Relaxed structures: Pm-3m LiTl(100) on Pm-3m PrHg(100)

5 cells of LiTl(100) on 4 of PrHg(100), with [02-1] along [010]; the film is strained by −0.2% and −0.2% in the plane and +0.4% along its normal. The learned potential PET-MAD placed the film on the substrate, for up to three pairs of terminations. DFT then relaxed up to 6 Å on each side of the interface, with the rest of the substrate held and the rest of the film rigid, and the same atoms of each slab alone.

The interface (16 Hg, 20 Li, 16 Pr and 20 Tl atoms), relaxed in r2SCAN+rVV10:
72
Lattice="7.6502 0 0 0 7.6502 0 0 0 40.96" pbc="T T F"
Hg 1.92 1.903 6.577
Hg 5.745 1.903 6.577
Hg 1.92 5.728 6.577
Hg 5.745 5.728 6.577
Pr 0.006 3.817 8.39
Pr 3.831 3.817 8.39
Pr 0.006 7.643 8.39
Pr 3.831 7.643 8.39
Hg 1.922 1.915 10.367
Hg 5.747 1.915 10.367
Hg 1.922 5.74 10.367
Hg 5.747 5.74 10.367
Pr 0 0 12.373
Pr 3.825 0 12.373
Pr 0 3.825 12.373
Pr 3.825 3.825 12.373
Hg 1.913 1.913 14.286
Hg 5.738 1.913 14.286
Hg 1.913 5.738 14.286
Hg 5.738 5.738 14.286
Pr 7.582 3.767 16.243
Pr 3.759 3.893 16.247
Pr 3.891 0.074 16.259
Pr 0.061 7.58 16.255
Hg 5.746 1.927 17.861
Hg 1.913 5.733 17.861
Hg 5.718 5.737 18.226
Hg 1.885 1.91 18.386
Pr 7.107 0.49 20.207
Pr 4.314 3.334 20.191
Pr 0.465 4.345 20.192
Pr 3.312 7.134 20.206
Tl 5.709 5.741 22.375
Tl 4.321 1.187 22.711
Tl 7.061 2.667 22.698
Tl 2.623 4.359 22.702
Tl 1.146 7.101 22.707
Li 1.864 1.914 24.263
Li 6.521 0.288 24.442
Li 3.51 6.555 24.448
Li 4.886 3.551 24.459
Li 0.246 4.922 24.453
Tl 4.173 1.171 26.218
Tl 7.229 2.655 26.224
Tl 2.617 4.212 26.221
Tl 1.132 7.267 26.221
Tl 5.699 5.744 26.295
Li 6.467 0.386 28.112
Li 1.877 1.915 28.112
Li 4.937 3.446 28.112
Li 0.346 4.976 28.112
Li 3.406 6.506 28.112
Tl 4.172 1.151 29.834
Tl 7.232 2.681 29.834
Tl 2.642 4.211 29.834
Tl 5.702 5.741 29.834
Tl 1.111 7.271 29.834
Li 6.465 0.386 31.501
Li 1.875 1.916 31.501
Li 4.935 3.446 31.501
Li 0.345 4.976 31.501
Li 3.405 6.506 31.501
Tl 4.163 1.149 33.215
Tl 7.223 2.679 33.215
Tl 2.633 4.209 33.215
Tl 5.693 5.739 33.215
Tl 1.103 7.269 33.215
Li 6.455 0.383 34.691
Li 1.865 1.913 34.691
Li 4.925 3.443 34.691
Li 0.335 4.973 34.691
Li 3.395 6.503 34.691

The strained slab of Pm-3m LiTl(100) alone (20 Li and 20 Tl atoms), relaxed in r2SCAN+rVV10:
40
Lattice="7.6502 0 0 0 7.6502 0 0 0 25.6" pbc="T T F"
Tl 4.169 1.145 6.532
Tl 7.231 2.68 6.523
Tl 2.644 4.207 6.533
Tl 5.698 5.725 6.528
Tl 1.114 7.262 6.52
Li 6.467 0.381 8.372
Li 1.875 1.91 8.381
Li 4.936 3.44 8.39
Li 0.347 4.972 8.387
Li 3.406 6.501 8.386
Tl 4.174 1.147 10.208
Tl 7.233 2.676 10.204
Tl 2.64 4.204 10.208
Tl 5.701 5.744 10.205
Tl 1.11 7.267 10.204
Li 6.468 0.385 12.106
Li 1.878 1.915 12.106
Li 4.938 3.445 12.106
Li 0.348 4.975 12.106
Li 3.408 6.505 12.106
Tl 4.173 1.15 13.829
Tl 7.233 2.68 13.829
Tl 2.643 4.21 13.829
Tl 5.703 5.74 13.829
Tl 1.113 7.27 13.829
Li 6.466 0.386 15.496
Li 1.876 1.916 15.496
Li 4.936 3.446 15.496
Li 0.346 4.976 15.496
Li 3.406 6.506 15.496
Tl 4.164 1.149 17.209
Tl 7.224 2.679 17.209
Tl 2.634 4.209 17.209
Tl 5.694 5.739 17.209
Tl 1.104 7.269 17.209
Li 6.456 0.383 18.686
Li 1.866 1.913 18.686
Li 4.926 3.443 18.686
Li 0.336 4.973 18.686
Li 3.396 6.503 18.686

The interface (16 Hg, 20 Li, 16 Pr and 20 Tl atoms), relaxed in r2SCAN+rVV10:
72
Lattice="7.6502 0 0 0 7.6502 0 0 0 40.32" pbc="T T F"
Pr 0.007 3.817 6.631
Pr 3.832 3.817 6.631
Pr 0.007 7.643 6.631
Pr 3.832 7.643 6.631
Hg 1.919 1.908 8.406
Hg 5.745 1.908 8.406
Hg 1.919 5.733 8.406
Hg 5.745 5.733 8.406
Pr 0 3.823 10.525
Pr 3.826 3.823 10.525
Pr 0 7.648 10.525
Pr 3.826 7.648 10.525
Hg 1.913 1.913 12.463
Hg 5.738 1.913 12.463
Hg 1.913 5.738 12.463
Hg 5.738 5.738 12.463
Pr 0 0 14.375
Pr 3.825 0 14.375
Pr 0 3.825 14.375
Pr 3.825 3.825 14.375
Hg 2.133 5.548 16.422
Hg 5.521 5.543 16.416
Hg 2.125 2.153 16.454
Hg 5.525 2.151 16.45
Pr 0.004 0.016 17.719
Pr 3.835 0.021 18.244
Pr 7.646 3.87 18.244
Pr 3.816 3.874 18.964
Hg 5.942 1.571 19.949
Hg 1.514 1.75 19.958
Hg 6.153 5.979 20.011
Hg 1.715 6.21 20.022
Li 7.621 0.099 21.519
Li 3.469 1.483 21.64
Li 1.416 4.191 21.628
Li 6.151 3.477 21.695
Li 4.177 6.215 21.677
Tl 5.485 0.868 23.448
Tl 0.806 2.184 23.45
Tl 3.772 3.854 23.407
Tl 6.794 5.574 23.395
Tl 2.098 6.859 23.402
Li 3.081 1.556 25.297
Li 6.093 3.168 25.279
Li 1.484 4.593 25.286
Li 4.506 6.163 25.272
Li 7.627 0.031 25.377
Tl 5.326 0.805 27.079
Tl 0.736 2.335 27.079
Tl 3.796 3.865 27.079
Tl 6.856 5.396 27.079
Tl 2.266 6.926 27.079
Li 7.621 0.04 28.802
Li 3.031 1.57 28.802
Li 6.091 3.1 28.802
Li 1.5 4.63 28.802
Li 4.561 6.16 28.802
Tl 5.318 0.801 30.513
Tl 0.728 2.331 30.513
Tl 3.788 3.861 30.513
Tl 6.848 5.391 30.513
Tl 2.258 6.921 30.513
Li 7.616 0.037 32.086
Li 3.026 1.567 32.086
Li 6.086 3.097 32.086
Li 1.496 4.627 32.086
Li 4.556 6.157 32.086
Tl 5.316 0.797 33.962
Tl 0.726 2.327 33.962
Tl 3.786 3.857 33.962
Tl 6.846 5.387 33.962
Tl 2.256 6.917 33.962

The strained slab of Pm-3m LiTl(100) alone (20 Li and 20 Tl atoms), relaxed in r2SCAN+rVV10:
40
Lattice="7.6502 0 0 0 7.6502 0 0 0 25.6" pbc="T T F"
Li 7.618 0.049 6.286
Li 3.028 1.579 6.286
Li 6.088 3.109 6.286
Li 1.498 4.64 6.286
Li 4.558 6.17 6.286
Tl 5.323 0.815 7.996
Tl 0.733 2.345 7.996
Tl 3.793 3.875 7.996
Tl 6.853 5.405 7.996
Tl 2.263 6.935 7.996
Li 7.619 0.049 9.957
Li 3.028 1.579 9.957
Li 6.088 3.109 9.957
Li 1.498 4.639 9.957
Li 4.559 6.169 9.957
Tl 5.325 0.814 11.786
Tl 0.734 2.344 11.786
Tl 3.795 3.874 11.786
Tl 6.855 5.404 11.786
Tl 2.265 6.934 11.786
Li 7.62 0.049 13.509
Li 3.03 1.579 13.509
Li 6.09 3.109 13.509
Li 1.5 4.639 13.509
Li 4.56 6.169 13.509
Tl 5.317 0.81 15.22
Tl 0.727 2.34 15.22
Tl 3.787 3.87 15.22
Tl 6.847 5.4 15.22
Tl 2.257 6.93 15.22
Li 7.615 0.046 16.793
Li 3.025 1.576 16.793
Li 6.085 3.106 16.793
Li 1.495 4.636 16.793
Li 4.555 6.166 16.793
Tl 5.315 0.806 18.668
Tl 0.725 2.336 18.668
Tl 3.785 3.866 18.668
Tl 6.845 5.396 18.668
Tl 2.255 6.926 18.668

The interface (16 Hg, 20 Li, 16 Pr and 20 Tl atoms), relaxed in r2SCAN+rVV10:
72
Lattice="7.6502 0 0 0 7.6502 0 0 0 40.32" pbc="T T F"
Pr 0.007 3.817 6.509
Pr 3.832 3.817 6.509
Pr 0.007 7.643 6.509
Pr 3.832 7.643 6.509
Hg 1.919 1.908 8.284
Hg 5.745 1.908 8.284
Hg 1.919 5.733 8.284
Hg 5.745 5.733 8.284
Pr 0 3.823 10.403
Pr 3.826 3.823 10.403
Pr 0 7.648 10.403
Pr 3.826 7.648 10.403
Hg 1.913 1.913 12.341
Hg 5.738 1.913 12.341
Hg 1.913 5.738 12.341
Hg 5.738 5.738 12.341
Pr 0 0 14.253
Pr 3.825 0 14.253
Pr 0 3.825 14.253
Pr 3.825 3.825 14.253
Hg 1.676 1.689 16.306
Hg 5.982 1.678 16.316
Hg 1.688 5.995 16.318
Hg 5.995 5.982 16.329
Pr 3.833 3.834 17.531
Pr 3.833 0.018 18.142
Pr 0.016 3.833 18.143
Pr 0.01 0.015 18.974
Hg 2.282 2.224 19.745
Hg 5.452 2.287 19.734
Hg 2.22 5.403 19.733
Hg 5.397 5.457 19.722
Tl 5.349 0.323 21.904
Tl 0.309 2.295 21.913
Tl 3.834 3.859 21.89
Tl 7.332 5.372 21.918
Tl 2.272 7.345 21.928
Li 7.633 0.02 23.799
Li 3.119 1.582 23.822
Li 6.096 3.139 23.832
Li 1.559 4.555 23.831
Li 4.532 6.118 23.84
Tl 5.387 0.816 25.632
Tl 0.793 2.28 25.625
Tl 6.856 5.411 25.631
Tl 2.256 6.881 25.625
Tl 3.824 3.845 25.667
Li -0.001 0.022 27.524
Li 3.059 1.552 27.524
Li 6.12 3.082 27.524
Li 1.529 4.612 27.524
Li 4.589 6.142 27.524
Tl 5.354 0.787 29.247
Tl 0.764 2.317 29.247
Tl 3.825 3.847 29.247
Tl 6.885 5.377 29.247
Tl 2.294 6.907 29.247
Li 7.648 0.023 30.914
Li 3.058 1.553 30.914
Li 6.118 3.083 30.914
Li 1.528 4.613 30.914
Li 4.588 6.143 30.914
Tl 5.346 0.786 32.627
Tl 0.755 2.316 32.627
Tl 3.816 3.846 32.627
Tl 6.876 5.376 32.627
Tl 2.285 6.906 32.627
Li 7.638 0.02 34.104
Li 3.048 1.55 34.104
Li 6.108 3.08 34.104
Li 1.518 4.61 34.104
Li 4.578 6.14 34.104
